Relaxed structures from a DFT study of interstitial H near the interface of amorphous Al2O3 on β-Ga2O3(-201)

They can include metastable forms and reference structures, such as a clean host or a free molecule. Learned potentials proposed many of the starting structures, and made any amorphous part.

A periodic cell (Al48Ga60HO162, charge +1), relaxed in r2SCAN:
271
Lattice="10.5862 0 0 0.3246 10.5813 0 0 0 25.3893" pbc="T T T"
Al 0.46 9.941 0.018
Ga 6.018 8.71 0.161
Ga 9.902 2.284 0.344
Ga 1.651 4.322 0.3
Ga 7.871 0.166 0.444
O 5.583 6.946 0.813
O 3.373 4.694 0.858
O 1.016 2.723 1.045
O 7.646 9.089 1.045
O 0.379 5.536 1.104
O 4.772 9.891 1.123
O 9.624 0.483 1.183
O 3.897 1.853 1.242
O 6.233 4.005 1.172
O 8.414 6.136 1.181
O 6.657 1.405 1.298
Ga 3.946 6.355 1.338
O 2.667 7.64 1.323
O 10.514 8.498 1.318
O 1.863 10.421 1.305
O 8.851 3.386 1.453
Ga 6.646 5.858 2.03
Ga 4.348 3.602 2.095
Ga 2.062 1.615 2.208
Ga 8.725 8.051 2.217
Ga 3.209 9.291 2.197
Ga 1.034 7.194 2.272
Ga 5.093 0.732 2.413
Ga 7.299 2.877 2.484
Ga 9.453 4.933 2.486
Ga 10.865 10.12 2.632
O 4.804 5.465 2.925
O 2.795 3.147 3.219
O 7.176 7.364 3.193
O 3.332 0.361 3.297
O 5.513 2.544 3.343
O 9.923 6.72 3.277
O 7.662 4.655 3.362
O 2.123 6.007 3.426
O 4.318 8.145 3.423
O 1.512 8.833 3.42
O 0.647 1.084 3.476
O 9.288 9.46 3.465
O 6.479 10.232 3.525
O 8.344 1.76 3.613
O 10.559 3.919 3.594
Ga 6.017 8.516 4.05
Ga 1.7 4.328 4.093
Ga 3.761 6.53 4.132
Ga 7.812 0.099 4.179
Ga 10.028 2.258 4.168
Ga 3.2 0.526 5.159
Ga 5.385 2.651 5.221
Ga 7.571 4.778 5.233
Ga 9.77 6.889 5.158
Ga 1.389 8.966 5.275
O 4.908 0.957 5.711
O 7.091 3.083 5.746
O 9.28 5.206 5.725
O 0.881 7.273 5.736
O 3.091 9.423 5.746
O 4.234 3.876 5.925
O 1.513 4.498 5.948
O 6.391 5.973 5.929
O 5.866 8.709 5.917
O 7.695 0.263 6.009
O 2.071 1.723 5.964
O 9.883 2.393 6.007
O 3.669 6.616 5.952
O 8.614 8.065 5.951
O 10.796 10.181 5.98
Ga 0.514 1.144 7.003
Ga 8.118 2.032 7.027
Ga 2.69 3.262 6.987
Ga 10.3 4.144 6.998
Ga 4.871 5.381 7.005
Ga 1.893 6.241 7.01
Ga 7.058 7.497 6.976
Ga 4.104 8.379 6.999
Ga 9.239 9.598 7.006
Ga 6.266 10.491 6.988
O 9.327 0.782 8.011
O 6.556 1.452 8.005
O 0.93 2.908 8
O 8.742 3.578 8.013
O 3.117 5.025 8.008
O 0.345 5.666 8.012
O 5.291 7.131 7.997
O 2.528 7.795 7.979
O 7.467 9.234 7.998
O 4.726 9.912 7.993
O 1.558 0.066 8.209
O 3.744 2.198 8.194
O 5.918 4.312 8.214
O 8.094 6.418 8.202
O 10.284 8.522 8.21
Ga 3.244 0.525 8.776
Ga 5.418 2.644 8.81
Ga 7.596 4.762 8.824
Ga 9.777 6.858 8.807
Ga 1.382 8.976 8.794
Ga 9.199 0.921 9.873
Ga 0.792 3.054 9.866
Ga 2.987 5.156 9.884
Ga 5.181 7.261 9.871
Ga 7.352 9.375 9.866
O 0.316 1.362 10.402
O 2.499 3.467 10.402
O 4.685 5.587 10.433
O 6.877 7.69 10.421
O 9.048 9.813 10.409
O 5.86 0.007 10.598
O 3.122 0.652 10.626
O 8.035 2.129 10.619
O 10.213 4.254 10.618
O 4.004 8.455 10.607
O 1.255 9.104 10.64
O 5.296 2.782 10.659
O 7.476 4.904 10.677
O 1.825 6.354 10.65
O 9.668 7.002 10.661
Ga 1.354 0.292 11.637
Ga 6.483 1.539 11.647
Ga 4.642 9.997 11.624
Ga 3.533 2.419 11.671
Ga 8.669 3.669 11.66
Ga 5.702 4.538 11.72
Ga 0.26 5.777 11.684
Ga 7.894 6.641 11.72
Ga 2.455 7.885 11.662
Ga 10.086 8.747 11.672
O 1.986 1.819 12.642
O 10.706 10.298 12.63
O 4.734 1.179 12.708
O 6.931 3.305 12.731
O 4.127 3.967 12.665
O 6.324 6.079 12.705
O 8.53 8.185 12.666
O 2.877 9.621 12.662
O 7.523 0.455 12.823
O 9.717 2.59 12.822
O 1.303 4.689 12.838
O 9.12 5.423 12.767
O 0.687 7.544 12.776
O 5.684 8.921 12.819
O 3.464 6.854 12.933
Ga 9.217 0.914 13.347
Ga 0.822 3.016 13.39
Ga 7.366 9.363 13.409
Ga 2.966 5.164 13.456
Ga 5.157 7.285 13.461
Al 2.789 9.745 14.432
Al 4.666 1.219 14.512
Al 6.882 3.389 14.53
Al 9.134 5.502 14.593
Al 0.56 7.65 14.592
O 4.448 10.16 14.932
O 6.294 1.767 14.988
O 1.292 0.261 15.134
O 8.54 3.88 15.067
O 0.186 5.981 15.103
O 2.164 8.245 15.146
O 9.078 0.995 15.179
O 0.736 2.937 15.216
O 5.659 4.539 15.194
O 7.261 9.501 15.246
O 3.522 2.32 15.342
O 2.877 5.063 15.261
O 8.005 6.687 15.299
O 5.324 7.384 15.304
O 9.982 8.766 15.381
Al 6.425 6.08 15.906
Al 1.853 1.732 15.997
Al 7.303 0.683 16.103
Al 4.059 3.907 16.085
Al 9.633 2.741 16.205
Al 5.557 9.063 16.153
Al 10.493 10.364 16.161
Al 1.349 5.161 16.433
Al 8.452 8.303 16.405
O 5.644 0.14 17.049
Al 2.338 8.316 16.951
O 0.099 1.385 17.112
O 7.965 2.261 17.062
O 10.461 4.188 17.173
O 8.717 10.209 17.226
O 1.498 6.789 17.33
O 6.741 8.087 17.32
O 3.944 9.061 17.251
O 2.633 4.173 17.42
O 6.922 5.252 17.378
O 1.034 9.461 17.438
O 2.6 1.051 17.534
O 5.084 3.523 17.65
O 9.302 7.196 17.676
Al 4.09 0.159 17.893
Al 6.963 3.411 18.078
Al 1.074 0.435 18.261
Al 8.206 5.945 18.339
Al 3.799 4.117 18.707
Al 0.307 7.426 18.658
Al 7.773 0.548 18.799
Al 10.199 4.107 18.903
O 8.448 4.26 18.98
Al 6.621 8.272 19.089
O 6.608 1.922 19.158
O 10.681 5.754 19.535
O 4.361 0.452 19.645
O 2.087 7.904 19.611
O 4.165 5.561 19.653
O 7.484 6.813 19.699
O 4.916 8.331 19.7
O 7.518 9.642 19.697
O 0.441 2.869 19.84
O 1.128 0.174 19.93
O 9.104 0.693 19.9
O 10.27 8.586 19.898
O 3.485 2.937 19.986
Al 3.593 7.174 20.094
Al 5.204 2.072 20.267
Al 1.928 3.058 20.784
Al 1.198 9.101 20.808
Al 9.031 9.61 20.844
Al 4.404 9.717 20.753
Al 10.505 1.278 20.878
O 5.815 3.722 20.965
Al 5.025 5.297 21.318
Al 0.337 5.826 21.277
Al 8 6.493 21.363
O 1.673 4.657 21.61
O 2.887 9.456 21.707
O 9.252 5.245 21.838
O 4.082 6.871 21.793
O 1.55 1.813 21.922
O 8.612 8.043 21.914
O 10.582 10.24 21.913
O 5.377 1.488 21.977
O 6.415 6.243 22.043
O 0.883 7.344 21.978
O 5.523 9.334 22.062
O 9.486 2.215 22.245
O 8.124 10.541 22.343
Al 6.135 0.081 22.739
Al 5.509 7.652 22.744
Al 5.598 3.154 22.751
O 4.284 4.427 22.751
Al 8.894 3.75 22.893
Al 2.629 4.771 23.127
Al 9.256 0.647 23.202
O 7.193 3.716 23.489
Al 2.995 9.508 23.465
Al 1.708 1.741 23.643
Al 0.915 7.345 23.716
Al 8.585 8.326 23.655
O 6.865 7.989 23.987
O 3.026 0.559 24.082
O 2.085 3.389 24.099
O 4.199 8.248 24.07
O 1.953 5.998 24.196
O 9.797 7.067 24.241
O 1.506 8.932 24.249
O 0.233 1.024 24.35
O 5.27 2.433 24.411
O 9.754 4.149 24.429
H 3.64 7.528 24.412
O 9.4 9.742 24.414
O 6.15 10.494 24.497
O 8.256 1.694 24.708
Al 4.473 0.987 25.109
Al 6.824 2.896 25.128
Al 9.585 5.678 25.294

A periodic cell (Al48Ga60HO162, net moment 1 μB), relaxed in HSE06:
271
Lattice="10.5862 0 0 0.3246 10.5813 0 0 0 25.3893" pbc="T T T"
Al 0.458 9.926 0.03
Ga 6.027 8.711 0.174
Ga 1.61 4.286 0.339
Ga 7.86 0.168 0.437
Ga 9.88 2.259 0.369
Ga 3.823 6.416 0.538
O 5.556 7.006 0.918
O 3.29 4.706 0.97
O 7.652 9.093 1.04
O 0.993 2.687 1.056
O 0.344 5.515 1.119
O 4.773 9.918 1.1
O 9.614 0.468 1.176
O 6.221 4.001 1.175
O 8.391 6.143 1.204
O 6.653 1.416 1.274
O 3.89 1.866 1.256
O 10.509 8.488 1.322
O 1.858 10.403 1.311
O 8.837 3.379 1.45
O 2.656 7.622 1.362
Ga 6.537 5.869 2.1
Ga 2.072 1.597 2.215
Ga 4.335 3.684 2.174
Ga 8.714 8.025 2.214
Ga 3.228 9.247 2.18
Ga 1.052 7.174 2.283
Ga 5.075 0.756 2.412
Ga 7.282 2.89 2.477
Ga 9.426 4.939 2.483
Ga 10.864 10.097 2.631
O 4.933 5.311 3.114
O 7.174 7.37 3.225
O 3.324 0.347 3.296
O 5.515 2.509 3.349
O 2.777 3.125 3.253
O 9.918 6.718 3.286
O 7.68 4.641 3.372
O 1.493 8.825 3.431
O 0.628 1.074 3.47
O 2.087 6 3.472
O 4.307 8.17 3.458
O 9.274 9.459 3.455
O 6.467 10.241 3.517
O 8.329 1.761 3.61
O 10.538 3.916 3.597
Ga 3.793 6.484 3.995
Ga 6.004 8.527 4.044
Ga 1.678 4.323 4.091
Ga 7.801 0.098 4.165
Ga 10.015 2.252 4.156
Ga 3.201 0.513 5.15
Ga 5.39 2.635 5.213
Ga 7.575 4.765 5.226
Ga 9.769 6.877 5.154
Ga 1.394 8.948 5.271
O 4.902 0.948 5.719
O 9.278 5.201 5.739
O 7.087 3.077 5.754
O 0.864 7.273 5.761
O 3.079 9.428 5.765
O 3.683 6.596 5.892
O 5.878 8.705 5.922
O 7.697 0.251 6.004
O 2.077 1.698 5.985
O 9.884 2.378 6.005
O 4.243 3.833 5.963
O 1.509 4.474 5.956
O 6.424 5.954 5.968
O 8.627 8.049 5.975
O 10.806 10.159 6.002
Ga 0.515 1.129 6.997
Ga 8.118 2.023 7.019
Ga 2.691 3.244 6.985
Ga 10.304 4.136 6.995
Ga 4.865 5.378 6.965
Ga 1.912 6.225 6.974
Ga 7.065 7.487 6.975
Ga 4.11 8.35 6.959
Ga 9.243 9.587 7.001
Ga 6.264 10.478 6.983
O 9.322 0.777 8.014
O 6.55 1.448 8
O 0.925 2.896 8.005
O 8.738 3.572 8.011
O 3.117 5.021 8.002
O 0.356 5.658 8.011
O 5.289 7.125 7.99
O 2.535 7.779 7.965
O 7.469 9.232 8.003
O 4.723 9.893 7.987
O 1.551 0.061 8.231
O 3.734 2.188 8.219
O 5.906 4.316 8.224
O 8.097 6.421 8.228
O 10.282 8.521 8.233
Ga 3.247 0.505 8.767
Ga 5.414 2.644 8.796
Ga 7.589 4.759 8.81
Ga 9.789 6.847 8.799
Ga 1.392 8.958 8.781
Ga 9.205 0.91 9.869
Ga 0.799 3.043 9.862
Ga 2.991 5.151 9.868
Ga 5.183 7.253 9.855
Ga 7.358 9.364 9.864
O 0.314 1.359 10.411
O 2.499 3.47 10.408
O 4.682 5.587 10.438
O 6.872 7.687 10.427
O 9.047 9.81 10.419
O 3.132 0.637 10.627
O 8.048 2.111 10.638
O 10.226 4.237 10.637
O 4.018 8.438 10.627
O 1.267 9.089 10.638
O 6.197 10.571 10.618
O 5.305 2.772 10.657
O 7.483 4.893 10.675
O 1.839 6.338 10.672
O 9.679 6.99 10.663
Ga 1.361 0.282 11.629
Ga 6.487 1.531 11.646
Ga 4.648 9.987 11.624
Ga 3.54 2.413 11.664
Ga 8.673 3.659 11.657
Ga 5.707 4.532 11.712
Ga 0.266 5.768 11.684
Ga 7.899 6.634 11.713
Ga 2.463 7.876 11.665
Ga 10.093 8.738 11.667
O 1.988 1.817 12.632
O 10.708 10.295 12.622
O 4.737 1.18 12.712
O 6.935 3.306 12.735
O 4.13 3.965 12.659
O 6.327 6.076 12.699
O 8.53 8.183 12.658
O 2.881 9.617 12.666
O 7.524 0.454 12.837
O 9.716 2.587 12.833
O 9.125 5.423 12.771
O 0.688 7.544 12.784
O 5.686 8.92 12.834
O 1.303 4.686 12.853
O 3.468 6.851 12.951
Ga 9.221 0.909 13.342
Ga 0.824 3.008 13.383
Ga 7.37 9.36 13.407
Ga 2.97 5.156 13.452
Ga 5.165 7.279 13.458
Al 2.794 9.745 14.432
Al 4.672 1.222 14.514
Al 6.889 3.391 14.531
Al 9.144 5.504 14.591
Al 0.562 7.655 14.595
O 4.45 10.167 14.933
O 6.298 1.772 14.992
O 1.296 0.258 15.133
O 8.546 3.886 15.07
O 0.191 5.988 15.109
O 9.084 0.993 15.177
O 0.739 2.924 15.209
O 5.669 4.54 15.203
O 2.162 8.252 15.152
O 7.269 9.501 15.246
O 2.881 5.054 15.259
O 8.017 6.686 15.304
O 5.343 7.385 15.302
O 3.53 2.321 15.352
O 9.985 8.77 15.389
Al 6.439 6.081 15.905
Al 1.856 1.726 15.99
Al 7.311 0.686 16.1
Al 4.062 3.911 16.097
Al 9.644 2.744 16.201
Al 5.567 9.066 16.151
Al 10.495 10.37 16.162
Al 1.364 5.173 16.438
Al 8.457 8.31 16.41
O 5.645 0.141 17.041
Al 2.334 8.33 16.954
O 0.102 1.388 17.106
O 7.972 2.269 17.056
O 10.485 4.187 17.172
O 3.945 9.067 17.239
O 8.72 10.221 17.224
O 1.499 6.803 17.332
O 6.753 8.095 17.321
O 2.656 4.202 17.426
O 6.926 5.265 17.38
O 1.036 9.476 17.436
O 2.599 1.051 17.526
O 5.092 3.542 17.66
O 9.307 7.205 17.682
Al 4.091 0.161 17.882
Al 6.972 3.422 18.071
Al 1.074 0.447 18.259
Al 8.206 5.961 18.34
Al 3.811 4.138 18.72
Al 0.314 7.43 18.671
Al 7.781 0.56 18.8
Al 10.208 4.121 18.9
O 8.458 4.274 18.961
Al 6.631 8.287 19.09
O 6.618 1.941 19.155
O 10.683 5.763 19.542
O 4.367 0.472 19.626
O 2.092 7.92 19.603
O 4.158 5.581 19.665
O 7.49 6.826 19.699
O 4.918 8.353 19.672
O 7.536 9.653 19.684
O 0.442 2.881 19.837
O 1.126 0.196 19.925
O 9.109 0.708 19.898
O 10.279 8.601 19.895
O 3.48 2.948 19.981
Al 3.6 7.2 20.097
Al 5.209 2.094 20.265
Al 4.426 9.739 20.739
Al 1.925 3.064 20.786
Al 1.205 9.123 20.798
Al 10.502 1.293 20.888
Al 9.04 9.627 20.85
O 5.795 3.742 20.968
Al 5.012 5.319 21.337
Al 0.33 5.824 21.29
Al 8.003 6.504 21.367
O 1.664 4.655 21.611
O 2.903 9.482 21.683
O 9.242 5.247 21.833
O 4.104 6.91 21.784
O 1.542 1.826 21.926
O 8.614 8.056 21.911
O 10.59 10.251 21.904
O 5.384 1.503 21.965
O 6.417 6.261 22.036
O 0.881 7.345 21.975
O 5.598 9.361 21.985
O 9.485 2.226 22.249
O 8.14 10.559 22.334
Al 6.151 0.106 22.737
O 4.251 4.433 22.743
Al 5.54 7.707 22.714
Al 5.577 3.162 22.759
Al 8.876 3.751 22.912
Al 2.593 4.753 23.146
Al 9.262 0.657 23.214
Al 2.974 9.537 23.447
O 7.172 3.707 23.489
Al 1.697 1.742 23.651
Al 0.881 7.346 23.715
Al 8.581 8.337 23.656
O 6.869 8.002 23.982
O 4.265 8.391 23.978
O 3.016 0.576 24.076
O 2.078 3.375 24.123
O 1.806 5.93 24.189
O 9.768 7.075 24.242
O 1.502 8.925 24.235
O 0.228 1.016 24.348
H 3.821 7.55 24.3
O 5.251 2.433 24.406
O 9.719 4.169 24.431
O 9.403 9.745 24.404
O 6.167 10.513 24.485
O 8.259 1.694 24.7
Al 4.468 0.98 25.127
Al 6.8 2.887 25.145
Al 9.559 5.688 25.309
